Relaxed structures from a DFT study of these cases:
- pseudomorphic V on TiN(111), with a full layer of O in the places of the next N
- V (Im-3m)

They can include metastable forms and reference structures, such as a clean host or a free molecule. Learned potentials proposed many of the starting structures, and made any amorphous part.

Whole layers (N3O2Ti4V, net moment 3.4 μB), relaxed in r2SCAN+rVV10 with the first 4 atoms held:
10
Lattice="2.5869 -1.4935 0 0 2.9871 0 0 0 31.2" pbc="T T F"
O 0 0 2
Ti 1.725 0 2.95
N 0.862 1.494 4.17
Ti 0 0 5.389
N 1.725 0 6.621
Ti 0.862 1.493 7.853
N 0 0 9.068
Ti 1.725 0 10.196
O 0.863 1.493 11.543
V 0 2.986 12.757

Whole layers (N3O2Ti4V, net moment 3 μB), relaxed in r2SCAN+rVV10 with the first 4 atoms held:
10
Lattice="2.5869 -1.4935 0 0 2.9871 0 0 0 31.2" pbc="T T F"
O 0 0 2
Ti 1.725 0 2.95
N 0.862 1.494 4.17
Ti 0 0 5.389
N 1.725 0 6.614
Ti 0.862 1.494 7.844
N 0 0 9.06
Ti 1.725 0 10.231
O 0.862 1.494 11.331
V 0.862 1.494 13.272

Whole layers (N3O2Ti4V, net moment 3.5 μB), relaxed in r2SCAN+rVV10 with the first 4 atoms held:
10
Lattice="2.5869 -1.4935 0 0 2.9871 0 0 0 31.2" pbc="T T F"
O 0 0 2
Ti 1.725 0 2.95
N 0.862 1.494 4.17
Ti 0 0 5.389
N 1.725 0 6.619
Ti 0.862 1.494 7.857
N 0 0 9.065
Ti 1.725 0 10.188
O 0.862 1.494 11.571
V 1.725 0.001 12.858

Whole layers (N3O2Ti4V, net moment 2.3 μB), relaxed in PBEsol with the first 4 atoms held:
10
Lattice="2.5869 -1.4935 0 0 2.9871 0 0 0 31.2" pbc="T T F"
O 0 0 2
Ti 1.725 0 2.95
N 0.862 1.494 4.17
Ti 0 0 5.389
N 1.725 0 6.604
Ti 0.862 1.494 7.828
N 0 0 9.027
Ti 1.725 0 10.173
O 0.862 1.494 11.314
V 0.862 1.494 13.164

Whole layers (N3O2Ti4V, net moment 2.4 μB), relaxed in rev-vdW-DF2 with the first 4 atoms held:
10
Lattice="2.5869 -1.4935 0 0 2.9871 0 0 0 31.2" pbc="T T F"
O 0 0 2
Ti 1.725 0 2.95
N 0.862 1.494 4.17
Ti 0 0 5.389
N 1.725 0 6.62
Ti 0.862 1.494 7.855
N 0 0 9.065
Ti 1.725 0 10.226
O 0.862 1.494 11.382
V 0.862 1.494 13.257

Whole layers (N3O2Ti4V, net moment 2.5 μB), relaxed in RPBE with the first 4 atoms held:
10
Lattice="2.5869 -1.4935 0 0 2.9871 0 0 0 31.2" pbc="T T F"
O 0 0 2
Ti 1.725 0 2.95
N 0.862 1.494 4.17
Ti 0 0 5.389
N 1.725 0 6.65
Ti 0.862 1.494 7.905
N 0 0 9.137
Ti 1.725 0 10.314
O 0.862 1.494 11.496
V 0.862 1.494 13.406

Whole layers (N3O2Ti4V2, net moment 0.5 μB), relaxed in r2SCAN+rVV10 with the first 4 atoms held:
11
Lattice="2.5869 -1.4935 0 0 2.9871 0 0 0 31.2" pbc="T T F"
O 0 0 2
Ti 1.725 0 2.95
N 0.862 1.494 4.17
Ti 0 0 5.389
N 1.725 0 6.615
Ti 0.862 1.493 7.84
N 0 0 9.062
Ti 1.725 0 10.232
O 0.862 1.493 11.338
V 0.865 1.49 13.333
V 0.003 2.983 15.08

Whole layers (N3O2Ti4V2, net moment 0.5 μB), relaxed in r2SCAN+rVV10 with the first 4 atoms held:
11
Lattice="2.5869 -1.4935 0 0 2.9871 0 0 0 31.2" pbc="T T F"
O 0 0 2
Ti 1.725 0 2.95
N 0.862 1.494 4.17
Ti 0 0 5.389
N 1.724 0 6.614
Ti 0.862 1.494 7.842
N 0 0 9.061
Ti 1.725 0 10.233
O 0.862 1.493 11.333
V 0.862 1.494 13.324
V 1.724 0 15.074

Whole layers (N3O2Ti4V2, net moment 1.2 μB), relaxed in r2SCAN+rVV10 with the first 4 atoms held:
11
Lattice="2.5869 -1.4935 0 0 2.9871 0 0 0 31.2" pbc="T T F"
O 0 0 2
Ti 1.725 0 2.95
N 0.862 1.494 4.17
Ti 0 0 5.389
N 1.724 0 6.62
Ti 0.862 1.494 7.86
N 2.587 -1.493 9.068
Ti 1.724 0 10.191
O 0.862 1.494 11.507
V 2.587 -1.493 12.858
V 0.862 1.494 14.77

Whole layers (N3O2Ti4V2, net moment 1.4 μB), relaxed in r2SCAN+rVV10 with the first 4 atoms held:
11
Lattice="2.5869 -1.4935 0 0 2.9871 0 0 0 31.2" pbc="T T F"
O 0 0 2
Ti 1.725 0 2.95
N 0.862 1.494 4.17
Ti 0 0 5.389
N 1.724 0 6.62
Ti 0.862 1.493 7.859
N 2.586 1.493 9.069
Ti 1.724 0 10.19
O 0.862 1.493 11.508
V 2.586 1.493 12.825
V 1.725 0 14.749

Whole layers (N3O2Ti4V2, net moment 1.3 μB), relaxed in r2SCAN+rVV10 with the first 4 atoms held:
11
Lattice="2.5869 -1.4935 0 0 2.9871 0 0 0 31.2" pbc="T T F"
O 0 0 2
Ti 1.725 0 2.95
N 0.862 1.494 4.17
Ti 0 0 5.389
N 1.725 0 6.618
Ti 0.863 1.492 7.86
N 0 0 9.069
Ti 1.724 0.001 10.19
O 0.864 1.49 11.496
V 0.052 2.898 12.843
V 1.342 0.662 14.732

Whole layers (N3O2Ti4V2, net moment 1.4 μB), relaxed in r2SCAN+rVV10 with the first 4 atoms held:
11
Lattice="2.5869 -1.4935 0 0 2.9871 0 0 0 31.2" pbc="T T F"
O 0 0 2
Ti 1.725 0 2.95
N 0.862 1.494 4.17
Ti 0 0 5.389
N 1.725 0 6.621
Ti 0.862 1.494 7.861
N 0 0 9.066
Ti 1.725 0 10.188
O 0.862 1.494 11.552
V 1.725 0 12.937
V 0 0 14.841

Whole layers (N3O2Ti4V2, net moment 1.2 μB), relaxed in r2SCAN+rVV10 with the first 4 atoms held:
11
Lattice="2.5869 -1.4935 0 0 2.9871 0 0 0 31.2" pbc="T T F"
O 0 0 2
Ti 1.725 0 2.95
N 0.862 1.494 4.17
Ti 0 0 5.389
N 1.725 0 6.62
Ti 0.862 1.494 7.863
N 0 0 9.067
Ti 1.725 0 10.189
O 0.863 1.493 11.539
V 1.725 0 12.968
V 0.862 1.494 14.854

Whole layers (N3O2Ti4V2, net moment 1.2 μB), relaxed in r2SCAN+rVV10 with the first 4 atoms held:
11
Lattice="2.5869 -1.4935 0 0 2.9871 0 0 0 31.2" pbc="T T F"
O 0 0 2
Ti 1.725 0 2.95
N 0.862 1.494 4.17
Ti 0 0 5.389
N 1.725 0 6.62
Ti 0.863 1.492 7.863
N 0 0 9.068
Ti 1.722 0.004 10.19
O 0.861 1.495 11.534
V 1.66 0.113 12.941
V 0.347 2.386 14.816

Whole layers (N3O2Ti4V2, net moment 0.6 μB), relaxed in PBEsol with the first 4 atoms held:
11
Lattice="2.5869 -1.4935 0 0 2.9871 0 0 0 31.2" pbc="T T F"
O 0 0 2
Ti 1.725 0 2.95
N 0.862 1.494 4.17
Ti 0 0 5.389
N 1.726 0 6.604
Ti 0.869 1.494 7.829
N 0.001 -0.001 9.032
Ti 1.728 0.001 10.161
O 0.847 1.486 11.41
V 0.424 -0.052 12.817
V 1.622 0.424 14.558

Whole layers (N3O2Ti4V2, net moment 0.6 μB), relaxed in rev-vdW-DF2 with the first 4 atoms held:
11
Lattice="2.5869 -1.4935 0 0 2.9871 0 0 0 31.2" pbc="T T F"
O 0 0 2
Ti 1.725 0 2.95
N 0.862 1.494 4.17
Ti 0 0 5.389
N 1.726 0 6.621
Ti 0.869 1.495 7.859
N 0.002 0.001 9.073
Ti 1.729 0.002 10.215
O 0.848 1.488 11.477
V 0.434 -0.051 12.925
V 1.643 0.464 14.678

Whole layers (N3O2Ti4V2, net moment 0.7 μB), relaxed in RPBE with the first 4 atoms held:
11
Lattice="2.5869 -1.4935 0 0 2.9871 0 0 0 31.2" pbc="T T F"
O 0 0 2
Ti 1.725 0 2.95
N 0.862 1.494 4.17
Ti 0 0 5.389
N 1.726 0 6.651
Ti 0.867 1.494 7.909
N 0.001 -0.001 9.142
Ti 1.729 0 10.298
O 0.844 1.488 11.595
V 0.477 -0.06 13.11
V 1.73 0.511 14.911

Whole layers (N3O2Ti4V2, net moment 1.1 μB), relaxed in r2SCAN+rVV10 with the first 4 atoms held:
11
Lattice="2.5869 -1.4935 0 0 2.9871 0 0 0 31.2" pbc="T T F"
O 0 0 2
Ti 1.725 0 2.95
N 0.862 1.494 4.17
Ti 0 0 5.389
N 1.726 0 6.617
Ti 0.868 1.494 7.855
N 0.004 0 9.064
Ti 1.731 0 10.198
O 0.84 1.494 11.458
V 0.54 0 12.929
V 1.949 0.004 14.755

Whole layers (N3O2Ti4V3, net moment 2.9 μB), relaxed in r2SCAN+rVV10 with the first 4 atoms held:
12
Lattice="2.5869 -1.4935 0 0 2.9871 0 0 0 31.2" pbc="T T F"
O 0 0 2
Ti 1.725 0 2.95
N 0.862 1.494 4.17
Ti 0 0 5.389
N 1.725 -0.001 6.618
Ti 0.865 1.49 7.853
N 0.002 2.984 9.069
Ti 1.726 -0.002 10.195
O 0.865 1.489 11.495
V 0.044 2.911 12.784
V 1.339 0.667 14.799
V 0.036 2.923 16.705

Whole layers (N3O2Ti4V3, net moment 3.7 μB), relaxed in r2SCAN+rVV10 with the first 4 atoms held:
12
Lattice="2.5869 -1.4935 0 0 2.9871 0 0 0 31.2" pbc="T T F"
O 0 0 2
Ti 1.725 0 2.95
N 0.862 1.494 4.17
Ti 0 0 5.389
N 1.725 0 6.62
Ti 0.863 1.494 7.852
N 0 0 9.066
Ti 1.725 0 10.194
O 0.863 1.493 11.518
V 0.001 0 12.782
V 0.865 1.493 14.909
V 1.73 -0.001 16.781

Whole layers (N3O2Ti4V3, net moment 3 μB), relaxed in r2SCAN+rVV10 with the first 4 atoms held:
12
Lattice="2.5869 -1.4935 0 0 2.9871 0 0 0 31.2" pbc="T T F"
O 0 0 2
Ti 1.725 0 2.95
N 0.862 1.494 4.17
Ti 0 0 5.389
N 1.723 0 6.618
Ti 0.858 1.494 7.853
N 2.584 1.493 9.069
Ti 1.722 0 10.195
O 0.858 1.493 11.496
V 2.501 1.494 12.784
V 2.502 0 14.799
V 2.529 1.493 16.704

Whole layers (N3O2Ti4V3, net moment 3 μB), relaxed in r2SCAN+rVV10 with the first 4 atoms held:
12
Lattice="2.5869 -1.4935 0 0 2.9871 0 0 0 31.2" pbc="T T F"
O 0 0 2
Ti 1.725 0 2.95
N 0.862 1.494 4.17
Ti 0 0 5.389
N 1.725 -0.001 6.618
Ti 0.864 1.49 7.853
N 0.002 2.984 9.069
Ti 1.726 -0.002 10.195
O 0.865 1.49 11.496
V 0.043 2.912 12.784
V 1.337 0.673 14.799
V 0.031 2.936 16.704

Whole layers (N3O2Ti4V3, net moment 0.1 μB), relaxed in r2SCAN+rVV10 with the first 4 atoms held:
12
Lattice="2.5869 -1.4935 0 0 2.9871 0 0 0 31.2" pbc="T T F"
O 0 0 2
Ti 1.725 0 2.95
N 0.862 1.494 4.17
Ti 0 0 5.389
N 1.725 0 6.614
Ti 0.862 1.494 7.845
N 0 0 9.06
Ti 1.724 0 10.226
O 0.862 1.494 11.341
V 0.864 1.493 13.288
V 0.002 -0.001 15.159
V 0.865 1.492 16.955

Whole layers (N3O2Ti4V3, net moment 0.2 μB), relaxed in r2SCAN+rVV10 with the first 4 atoms held:
12
Lattice="2.5869 -1.4935 0 0 2.9871 0 0 0 31.2" pbc="T T F"
O 0 0 2
Ti 1.725 0 2.95
N 0.862 1.494 4.17
Ti 0 0 5.389
N 1.725 0 6.615
Ti 0.862 1.494 7.843
N 0 0 9.061
Ti 1.725 0 10.229
O 0.862 1.494 11.342
V 0.862 1.494 13.3
V 0 2.986 15.192
V 1.725 -0.003 17.016

Whole layers (N3O2Ti4V3, net moment 3.3 μB), relaxed in r2SCAN+rVV10 with the first 4 atoms held:
12
Lattice="2.5869 -1.4935 0 0 2.9871 0 0 0 31.2" pbc="T T F"
O 0 0 2
Ti 1.725 0 2.95
N 0.862 1.494 4.17
Ti 0 0 5.389
N 1.725 0 6.613
Ti 0.863 1.493 7.842
N 0 0 9.059
Ti 1.725 0 10.23
O 0.861 1.496 11.336
V 0.885 1.457 13.302
V 2.175 -0.778 15.24
V 0.882 1.464 17.099

Whole layers (N3O2Ti4V3, net moment 3.7 μB), relaxed in r2SCAN+rVV10 with the first 4 atoms held:
12
Lattice="2.5869 -1.4935 0 0 2.9871 0 0 0 31.2" pbc="T T F"
O 0 0 2
Ti 1.725 0 2.95
N 0.862 1.494 4.17
Ti 0 0 5.389
N 1.725 0 6.617
Ti 0.863 1.494 7.856
N 0.001 0.001 9.062
Ti 1.725 0.001 10.182
O 0.863 1.494 11.558
V 1.725 0.001 12.888
V 0.862 1.492 15.004
V 0.001 2.985 16.869

Whole layers (N3O2Ti4V3, net moment 2.6 μB), relaxed in r2SCAN+rVV10 with the first 4 atoms held:
12
Lattice="2.5869 -1.4935 0 0 2.9871 0 0 0 31.2" pbc="T T F"
O 0 0 2
Ti 1.725 0 2.95
N 0.862 1.494 4.17
Ti 0 0 5.389
N 1.726 0 6.619
Ti 0.863 1.493 7.859
N 0 0 9.065
Ti 1.727 0 10.189
O 0.865 1.493 11.546
V 1.822 -0.001 12.889
V 1.882 1.493 14.878
V 1.938 0 16.767

Whole layers (N3O2Ti4V3, net moment 2.6 μB), relaxed in r2SCAN+rVV10 with the first 4 atoms held:
12
Lattice="2.5869 -1.4935 0 0 2.9871 0 0 0 31.2" pbc="T T F"
O 0 0 2
Ti 1.725 0 2.95
N 0.862 1.494 4.17
Ti 0 0 5.389
N 1.724 0.001 6.619
Ti 0.862 1.494 7.859
N 0 2.987 9.065
Ti 1.723 0.002 10.189
O 0.861 1.495 11.547
V 1.679 0.084 12.889
V 0.354 2.374 14.877
V 1.619 0.184 16.767

Whole layers (N3O2Ti4V3, net moment 0.7 μB), relaxed in PBEsol with the first 4 atoms held:
12
Lattice="2.5869 -1.4935 0 0 2.9871 0 0 0 31.2" pbc="T T F"
O 0 0 2
Ti 1.725 0 2.95
N 0.862 1.494 4.17
Ti 0 0 5.389
N 1.724 0 6.606
Ti 0.859 1.494 7.828
N 0.001 0 9.041
Ti 1.728 0 10.156
O 0.853 1.494 11.461
V 2.496 1.494 12.685
V 2.451 0 14.63
V 2.447 1.494 16.407

Whole layers (N3O2Ti4V3, net moment 0.6 μB), relaxed in rev-vdW-DF2 with the first 4 atoms held:
12
Lattice="2.5869 -1.4935 0 0 2.9871 0 0 0 31.2" pbc="T T F"
O 0 0 2
Ti 1.725 0 2.95
N 0.862 1.494 4.17
Ti 0 0 5.389
N 1.724 0 6.623
Ti 0.859 1.494 7.86
N 0.001 0 9.082
Ti 1.728 0 10.209
O 0.855 1.494 11.533
V 2.498 1.494 12.801
V 2.458 0 14.75
V 2.458 1.493 16.552

Whole layers (N3O2Ti4V3, net moment 1 μB), relaxed in RPBE with the first 4 atoms held:
12
Lattice="2.5869 -1.4935 0 0 2.9871 0 0 0 31.2" pbc="T T F"
O 0 0 2
Ti 1.725 0 2.95
N 0.862 1.494 4.17
Ti 0 0 5.389
N 1.724 0 6.653
Ti 0.861 1.494 7.912
N 0.002 0 9.151
Ti 1.728 0 10.29
O 0.855 1.494 11.667
V 2.494 1.493 12.985
V 2.449 0 14.978
V 2.441 1.493 16.853
